Relaxed structures: amorphous Al56Si30P14 oxide

A learned potential made each cell by melting and quenching, and DFT then relaxed it at 0 K.

A cell of the glass, with its volume free (Al21O66P5Si11), relaxed in r2SCAN+rVV10:
103
Lattice="11.1081 0 0 0 11.1081 0 0 0 11.1081" pbc="T T T"
O 9.026 8.247 0.17
Al 10.691 8.206 0.299
Si 6.386 2.378 0.454
O 6.227 3.995 0.461
O 2.752 6.551 0.52
O 7.976 2.017 0.618
Al 0.906 0.327 0.707
O 11.028 1.798 0.666
Al 9.521 2.679 0.78
Al 1.437 5.421 0.813
P 3.096 8.005 0.751
Al 7.51 8.627 0.824
Al 7.052 5.465 0.964
O 4.618 8.106 0.972
O 11.055 9.854 1.085
O 0.214 6.726 1.169
O 5.485 1.864 1.734
O 6.798 7.166 1.726
O 7.398 10.069 1.825
O 1.463 4.101 1.884
O 2.354 8.707 1.855
O 8.251 4.94 2.073
O 1.62 0.9 2.232
Al 0.721 2.572 2.283
O 9.988 3.091 2.472
Al 5.312 7.52 2.602
Si 10.509 9.743 2.642
Al 11.097 6.805 2.934
O 9.581 11.033 2.898
O 10.074 8.238 2.974
Si 7.961 10.957 2.99
Si 9.303 4.42 3.113
O 4.36 6.212 3.15
Si 5.826 1.684 3.269
O 7.425 1.332 3.364
O 10.451 5.4 3.619
O 0.68 9.951 3.585
O 1.627 6.981 3.676
O 5.167 8.832 3.708
O 5.134 0.404 3.933
Al 1.958 8.75 3.863
Al 1.557 0.413 3.991
O 0.875 2.221 4.078
O 5.328 2.995 4.091
O 2.992 10.186 4.16
Al 3.104 6.055 4.291
O 7.666 10.004 4.317
Si 4.603 10.106 4.463
O 8.507 4.099 4.551
O 2.899 4.339 4.886
Al 1.753 2.967 5.325
Si 4.241 3.265 5.253
O 3.221 2.008 5.466
O 1.056 0.092 5.695
O 3.416 7.028 5.73
O 1.384 8.584 5.739
P 8.222 10.068 5.731
O 9.732 10.145 5.698
P 8.865 4.727 5.904
O 9.017 6.229 5.883
O 4.837 10.025 6.086
O 7.647 0.248 6.329
O 10.258 4.084 6.321
O 7.718 8.841 6.445
O 4.955 3.865 6.518
Al 0.143 9.69 6.467
Si 2.412 7.736 6.74
O 0.989 2.411 6.942
O 7.863 4.291 6.908
Al 8.663 7.518 7.062
Al 1.667 0.661 7.203
O 9.489 1.693 7.403
Si 10.57 2.856 7.368
O 10.259 8.187 7.41
Al 6.31 3.737 7.549
Si 4.135 10.204 7.523
O 3.282 0.426 7.717
Si 7.982 1.079 7.725
O 1.569 6.807 7.729
O 3.084 8.908 7.759
O 6.82 2.137 7.856
O 0.808 10.377 8.005
O 7.531 6.854 8.168
Al 0.11 7.238 8.535
O 6.069 4.907 8.789
O 5.126 10.063 8.819
O 7.955 0.033 8.924
O 10.72 3.43 8.855
O 10.222 5.869 9.07
P 6.557 6.283 9.188
O 5.32 7.189 9.3
Al 1.667 9.647 9.441
P 10.675 4.623 9.838
Al 6.463 10.968 9.816
O 0.531 8.299 9.894
Al 4.975 8.692 10.09
O 0.982 4.852 10.315
O 5.873 1.374 10.396
O 3.124 8.746 10.436
O 1.744 11.027 10.418
O 7.294 6.228 10.508
O 6.457 9.402 10.699
O 9.708 4.194 10.917

A cell of the glass, with its volume free (Al19O63P5Si11), relaxed in r2SCAN+rVV10:
98
Lattice="10.5559 0 0 0 10.5559 0 0 0 10.5559" pbc="T T T"
O 2.384 0 0.016
Al 10.104 9.499 0.51
O 7.021 1.129 0.573
Si 1.47 1.256 0.566
Al 9.942 6.797 0.632
O 3.9 7.536 0.705
Si 5.843 0.097 0.804
O 6.379 9.111 0.864
O 0.089 0.527 0.965
O 6.711 6.672 0.963
O 1.201 6.331 1.127
Al 8.982 3.574 1.234
O 9.019 5.338 1.257
O 9.141 8.252 1.393
O 2.278 1.822 1.829
O 4.782 0.336 1.958
Al 7.471 8.289 2.097
O 7.429 3.704 2.216
Al 7.246 5.471 2.159
Al 4.529 7.025 2.27
O 10.107 3.006 2.54
Si 1.696 5.918 2.602
Al 3.689 1.424 2.704
O 2.513 4.549 2.711
O 5.298 5.465 2.692
O 4.814 2.782 2.96
O 2.924 6.97 3.149
O 5.544 8.175 3.108
O 7.792 6.812 3.196
O 7.289 1.161 3.338
Al 6.542 2.684 3.31
Al 4.096 4.343 3.332
O 0.369 6.132 3.503
O 7.963 9.396 3.47
O 1.75 9.345 3.604
O 0.279 0.964 3.806
P 10.424 2.463 3.925
O 3.023 1.051 4.316
P 7.444 10.551 4.302
Si 1.6 0.156 4.394
Al 2.525 8.089 4.54
O 1.062 3.101 4.686
Si 5.505 8.597 4.694
Si 7.816 6.774 4.823
O 5.997 10.168 4.796
O 9.23 2.553 4.869
O 6.42 3.077 5.094
O 4.142 4.195 5.127
O 7.514 5.243 5.114
Si 0.17 6.408 5.108
O 4.038 8.486 5.276
O 9.285 7.17 5.425
O 6.646 7.707 5.444
O 8.25 0.338 5.516
O 1.445 7.242 5.553
O 10.537 4.961 5.761
P 5.099 3.289 5.878
O 1.648 0.025 5.998
Al 2.978 1.151 6.305
O 4.609 1.949 6.313
Si 0.947 3.717 6.328
Al 9.103 1.648 6.503
Al 7.534 4.247 6.509
O 2.209 2.669 6.821
O 5.687 4.141 7.11
O 10.372 2.933 7.25
O 8.02 2.789 7.421
O 1.713 4.834 7.395
O 9.702 0.357 7.589
O 8.504 8.654 7.629
O 8.449 5.267 7.653
O 0.211 6.87 7.883
Al 9.02 6.985 7.934
O 3.186 0.853 8.183
P 8.673 10.023 8.303
O 7.39 0.316 8.404
Al 9.326 3.803 8.497
P 1.056 5.73 8.456
Al 2.55 2.631 8.603
Si 5.34 3.89 8.841
O 3.764 3.831 8.953
O 6.06 7.56 9.108
O 5.905 2.477 9.188
O 3.322 8.686 9.172
O 0.076 4.846 9.271
O 2.212 6.248 9.256
Si 3.361 10.302 9.35
Al 7.413 1.746 9.522
O 6.27 5.029 9.536
O 8.554 6.772 9.681
O 9.071 9.823 9.741
O 1.442 2.317 9.891
Si 6.938 6.488 9.899
O 4.928 10.317 9.95
O 8.726 2.987 10.052
Al 4.984 8.44 10.107
Al 2.235 7.564 10.404
O 0.588 8.225 10.435

A cell of the glass, with its volume free (Al21O66P5Si11), relaxed in r2SCAN+rVV10:
103
Lattice="10.6804 0 0 0 10.6804 0 0 0 10.6804" pbc="T T T"
O 0.362 5.626 0.024
O 7.833 7.922 0.202
O 5.323 8.228 0.166
Al 8.413 0.389 0.272
O 6.422 5.732 0.321
O 2.741 7.129 0.45
Al 4.752 6.557 0.569
O 6.873 10.17 0.59
O 3.277 0.903 0.681
Al 2.213 5.259 0.676
O 7.238 3.34 0.835
O 9.719 10.113 0.844
Si 0.148 9.045 1.136
Al 5.455 3.536 1.329
Al 7.61 6.54 1.308
O 3.92 5.08 1.398
Al 10.428 5.934 1.696
O 7.923 1.241 1.82
O 8.818 5.475 1.836
O 9.818 2.944 1.877
O 1.437 9.56 1.897
Al 2.236 0.393 1.962
O 1.123 1.719 2.043
O 10.227 7.741 1.991
Si 8.199 2.881 2.074
O 1.259 5.247 2.238
O 5.298 1.94 2.392
O 5.033 7.006 2.521
Al 6.475 0.508 2.688
O 5.887 4.496 2.775
O 7.517 7.597 2.791
P 0.052 2.244 2.958
O 5.76 9.602 3.017
Al 4.363 5.306 3.229
Si 5.99 8.058 3.337
Al 9.142 7.964 3.448
O 2.976 0.602 3.515
O 3.258 3.637 3.541
Al 4.001 2.046 3.643
O 7.922 3.306 3.571
O 10.01 1.193 3.76
Al 1.771 4.574 3.826
O 0.56 3.292 3.924
O 2.928 6.149 3.986
O 7.222 0.694 4.327
O 9.817 6.549 4.301
Al 6.629 4.154 4.382
O 9.213 9.34 4.368
Al 8.902 0.279 4.814
O 5.021 4.826 4.94
O 6.079 7.55 4.884
O 3.526 8.801 4.871
O 4.658 1.25 5.111
Si 2.847 7.381 5.079
O 1.218 7.658 5.071
Al 3.36 10.558 5.104
P 0.151 6.606 5.434
O 0.852 5.194 5.493
O 7.422 5.319 5.713
Al 6.331 1.224 5.76
O 6.763 2.966 5.91
Si 6.713 6.804 6.181
O 2.234 0.247 6.346
O 8.769 0.685 6.516
Al 4.397 5.113 6.497
O 3.234 6.548 6.459
O 9.284 3.682 6.62
O 1.547 2.782 6.774
Si 7.742 3.98 6.795
O 10.293 6.918 6.769
Al 0.291 3.938 6.859
O 7.766 7.692 6.912
O 6.139 0.128 7.043
O 5.515 6.348 7.179
Si 1.661 1.298 7.427
O 4.019 4.033 7.756
Al 9.207 7.831 7.829
O 4.522 8.822 7.784
Si 9.396 0.326 7.993
O 0.193 0.991 8.021
Al 4.008 7.205 8.036
O 7.1 4.251 8.218
O 9.608 9.424 8.18
Si 5.553 9.954 8.216
O 0.29 4.786 8.4
O 2.299 7.493 8.686
O 2.608 1.202 8.767
O 6.784 9.149 9.024
O 9.426 6.674 9.134
O 8.572 0.899 9.305
Si 4.004 4.362 9.327
O 4.921 0.218 9.38
O 4.356 6.024 9.442
P 10.071 5.343 9.477
Si 3.396 0.361 9.874
Al 7.119 4.327 9.976
O 8.976 4.417 9.956
P 2.154 8.111 10.046
O 2.586 4.176 10.052
O 2.841 9.465 10.065
O 5.227 3.612 10.178
O 0.674 8.339 10.401
P 6.676 8.837 10.529

A cell of the glass, with its volume free (Al21O66P5Si11), relaxed in r2SCAN+rVV10:
103
Lattice="11.1783 0 0 0 11.1783 0 0 0 11.1783" pbc="T T T"
Si 8.622 9.688 0.225
O 1.743 3.201 0.323
O 5.618 5.976 0.326
Al 1.73 1.351 0.365
O 11.122 1.593 0.483
Si 2.697 9.256 0.485
O 1.31 10.064 0.669
O 7.148 9.695 1.031
O 10.804 5.004 1.091
O 0.399 7.508 1.114
Al 0.061 3.316 1.349
O 7.191 4.108 1.335
O 3.13 1.049 1.355
O 9.673 9.591 1.426
Al 8.067 2.64 1.469
Si 6.549 5.534 1.584
Al 0.125 9.202 1.729
O 7.587 6.725 1.822
O 3.263 8.904 1.948
O 7.15 1.297 1.971
Si 0.096 6.173 2.106
O 9.665 2.714 2.176
Al 7.065 8.286 2.271
Al 6.795 10.901 2.371
O 5.382 5.384 2.746
O 4.988 10.707 2.655
Si 3.745 0.712 2.787
O 1.507 5.822 2.78
O 5.451 8.103 2.808
O 0.854 3.131 2.943
O 10.206 6.699 3.171
Si 4.348 9.174 3.2
O 0.545 9.486 3.364
O 7.451 9.63 3.467
O 2.701 10.951 3.569
O 4.357 1.817 3.73
Al 10.515 2.172 3.689
Al 1.803 4.412 3.714
O 3.52 4.399 4.054
P 4.919 4.951 4.134
Si 1.201 10.713 4.131
O 0.447 0.908 4.17
O 9.168 1.004 4.272
O 5.912 3.893 4.632
O 7.718 7.061 4.613
Al 9.497 6.913 4.693
O 10.068 3.481 4.83
O 4.193 9.269 4.814
O 6.836 1.144 4.943
Al 5.476 2.242 4.954
Al 7.72 8.922 5.03
O 4.982 6.133 5.1
O 1.095 4.595 5.33
P 8.245 0.84 5.426
O 9.5 8.549 5.371
O 1.48 10.215 5.711
P 10.832 4.416 5.759
Al 6.464 6.722 5.806
O 10.088 5.752 5.865
O 8.2 10.532 5.969
O 6.364 8.466 6.17
Al 4.894 9.432 6.452
O 8.648 1.655 6.652
O 5.033 2.233 6.662
Al 9.476 9.501 6.822
P 1.013 10.797 7.047
O 5.614 11.012 6.95
O 1.316 1.114 7.143
O 6.981 5.691 7.082
O 10.797 3.768 7.155
O 10.688 10.631 7.189
P 5.267 1.125 7.684
Al 9.589 2.666 7.691
O 8.898 8.492 8.037
O 4.052 9.147 7.999
O 1.707 10.054 8.172
O 8.273 3.646 8.376
Si 7.599 5.168 8.417
O 4.012 0.903 8.498
O 6.358 1.581 8.694
Al 1.112 1.916 8.7
O 1.927 3.385 8.864
O 10.478 1.852 8.987
Al 3.033 10.801 9.115
O 8.561 6.139 9.211
O 4.641 6.66 9.25
Si 9.255 7.627 9.33
Al 3.837 8.175 9.414
O 6.367 4.53 9.453
Al 7.178 2.827 9.578
O 10.83 7.499 9.561
O 1.887 0.809 9.883
Si 5.038 5.391 10.147
Si 2.291 4.114 10.238
O 3.936 4.245 10.335
O 1.633 5.54 10.294
Al 9.781 1.278 10.549
O 3.745 9.86 10.496
O 8.98 10.936 10.466
Al 0.888 7.004 10.628
O 2.439 7.955 10.611
O 8.505 8.307 10.587
O 8.343 2.371 10.814

A cell of the glass, with its volume free (Al19O63P5Si11), relaxed in r2SCAN+rVV10:
98
Lattice="11.4355 0 0 0 11.4355 0 0 0 11.4355" pbc="T T T"
O 5.541 10.96 0.146
O 5.251 2.972 0.405
O 8.111 7.989 0.365
O 10.314 3.76 0.785
Si 8.88 4.573 0.837
O 0.157 1.421 0.934
O 7.76 3.553 1.34
O 1.168 9.535 1.578
Si 5.138 11.292 1.647
Si 8.803 7.456 1.686
O 3.573 0.122 1.826
Al 6.295 2.833 1.807
O 10.33 8.046 1.814
O 8.947 5.856 1.858
O 10.364 10.695 1.915
O 6.14 1.057 2.15
Si 11.056 0.706 2.265
Si 11.117 9.313 2.362
O 5.555 10.034 2.628
Al 2.34 10.609 2.561
O 7.905 8.046 2.979
O 0.965 0.237 3.213
O 10.077 1.549 3.16
Al 7.134 9.611 3.368
O 6.017 2.979 3.555
O 7.93 11.099 3.658
O 11.385 9.301 3.943
O 3.025 9.746 3.878
Al 6.624 1.24 3.973
O 6.172 5.82 4.243
Al 9.089 0.811 4.394
Al 4.699 9.821 4.364
Al 7.053 7.228 4.531
O 6.126 8.778 4.648
Al 0.323 10.812 4.687
O 5.505 0.086 4.798
Al 5.757 4.256 4.762
O 7.875 1.806 5.032
O 3.373 1.338 5.125
O 4.083 3.96 5.176
O 1.405 3.202 5.314
O 10.317 0.106 5.435
Si 2.99 2.882 5.515
O 8.33 7.221 5.66
O 9.214 4.4 5.91
Si 4.449 0.454 5.991
O 3.935 10.314 6.18
O 6.689 3.898 6.302
O 1.632 8.146 6.314
O 1.105 10.975 6.264
Al 9.307 6.127 6.446
O 11.009 6.596 6.587
Al 2.329 9.756 6.66
P 8.086 3.934 6.849
Al 1.059 3.038 7.012
Al 11.006 0.217 7.061
O 2.81 2.675 7.184
P 0.482 7.652 7.193
O 4.948 1.169 7.322
O 11.202 1.942 7.568
O 11.114 8.898 7.571
O 8.47 2.76 7.749
O 8.191 5.248 7.835
O 1.3 4.265 8.236
O 10.095 10.975 8.349
Al 3.862 2.013 8.403
O 2.256 9.86 8.415
O 1.032 7.081 8.487
Al 9.905 2.533 8.728
Si 10.305 9.479 8.956
O 2.764 0.803 9.059
O 10.512 4.217 9.128
O 9.158 8.374 9.1
O 3.488 6.6 9.258
O 4.441 10.447 9.344
P 2.944 10.779 9.426
P 0.549 4.288 9.548
Al 7.532 5.279 9.528
O 6.654 6.805 9.638
O 4.141 3.187 9.65
O 6.463 3.905 9.753
Si 1.997 6.773 9.776
O 6.877 9.631 9.773
Al 7.765 8.198 10.112
Al 4.935 6.833 10.229
O 9.898 1.876 10.317
O 1.095 5.47 10.344
O 11.21 9.546 10.274
O 0.787 3.067 10.479
Si 5.472 9.794 10.471
P 5.17 3.834 10.584
O 8.64 5.195 10.809
O 2.381 10.531 10.806
O 4.823 5.251 11.044
O 1.859 7.779 10.974
O 4.878 8.392 10.996
Al 1.182 9.314 11.216
Si 10.908 2.511 11.393

A cell of the glass, with its volume free (Al21O64P5Si10), relaxed in r2SCAN+rVV10:
100
Lattice="10.5328 0 0 0 10.5328 0 0 0 10.5328" pbc="T T T"
Al 2.443 5.727 0.107
O 5.1 4.599 0.208
O 3.604 9.058 0.2
O 9.872 9.583 0.152
Si 9.034 8.188 0.32
Si 5.197 9.212 0.475
O 9.848 6.899 0.644
O 1.983 0.586 0.859
O 3.375 2.691 0.959
O 7.94 0.602 1.179
O 8.93 3.119 1.223
O 1.213 5.219 1.234
O 6.286 2.569 1.343
Al 0.048 3.847 1.351
O 3.495 6.487 1.353
O 6.651 5.951 1.453
O 7.888 8.407 1.517
P 2.344 1.814 1.689
Al 5.968 4.264 1.843
O 1.079 2.603 1.952
Al 0.172 6.392 2.031
O 5.51 9.495 2.038
Al 7.838 2.176 2.35
Al 7.438 9.953 2.511
Al 6.875 7.265 2.568
O 9.804 5.016 2.731
P 3.96 6.141 2.746
O 4.519 4.75 2.831
O 0.797 7.746 2.839
O 2.996 1.378 2.979
O 7.326 3.932 3.049
O 5.054 7.192 3.136
O 6.762 0.971 3.404
O 8.916 9.835 3.494
O 9.192 1.765 3.565
Si 8.474 4.876 3.711
O 2.917 9.201 3.717
O 2.86 6.488 3.794
O 7.939 6.474 3.836
O 0.605 0.207 3.92
Al 4.817 8.948 3.919
Si 1.909 7.907 3.956
O 6.723 8.652 3.952
P 9.657 0.442 4.213
Al 2.301 0.387 4.258
O 4.849 0.093 4.635
P 6.001 1.096 4.746
O 5.482 2.536 4.827
O 8.744 4.294 5.128
Al 7.468 7.615 5.217
O 4.493 4.957 5.429
O 1.34 7.916 5.44
O 4.445 8.255 5.61
O 9.373 0.333 5.723
O 2.319 1.156 5.765
O 6.858 0.784 5.938
Si 5.054 3.61 6.043
O 0.518 5.464 6.032
Al 4.332 6.534 6.112
O 6.346 6.555 6.084
O 8.518 8.376 6.416
Al 9.713 4.5 6.514
Si 1.294 6.739 6.622
Al 8.022 10.201 6.761
O 3.961 2.889 6.929
O 6.432 3.982 6.872
O 2.828 6.442 6.969
Al 4.629 9.354 7.03
Si 3.039 1.556 7.146
Si 6.843 5.498 7.269
O 8.492 5.75 7.357
O 6.34 9.204 7.371
O 4.023 0.334 7.48
O 9.93 3.143 7.48
O 0.338 7.337 7.802
Al 9.173 7.386 7.775
O 2.01 1.951 8.333
O 3.918 8.386 8.351
O 5.982 6.063 8.489
O 8.187 10.326 8.581
Al 0.454 2.609 8.684
Al 6.872 9.091 9.018
O 1.794 9.522 9.125
O 8.337 7.911 9.339
O 4.904 2.352 9.444
P 2.883 8.514 9.43
O 7.864 2.169 9.641
O 2.835 4.389 9.612
O 10.398 1.219 9.653
O 2.237 7.2 9.772
O 7.759 4.822 9.921
O 10.296 3.777 9.979
Al 8.8 0.606 10.064
O 5.939 10.392 10.101
Si 4.032 3.472 10.155
Si 8.637 3.545 10.169
Al 6.321 5.883 10.199
Al 0.873 10.469 10.232
Al 6.229 1.684 10.341
O 5.95 7.961 10.255
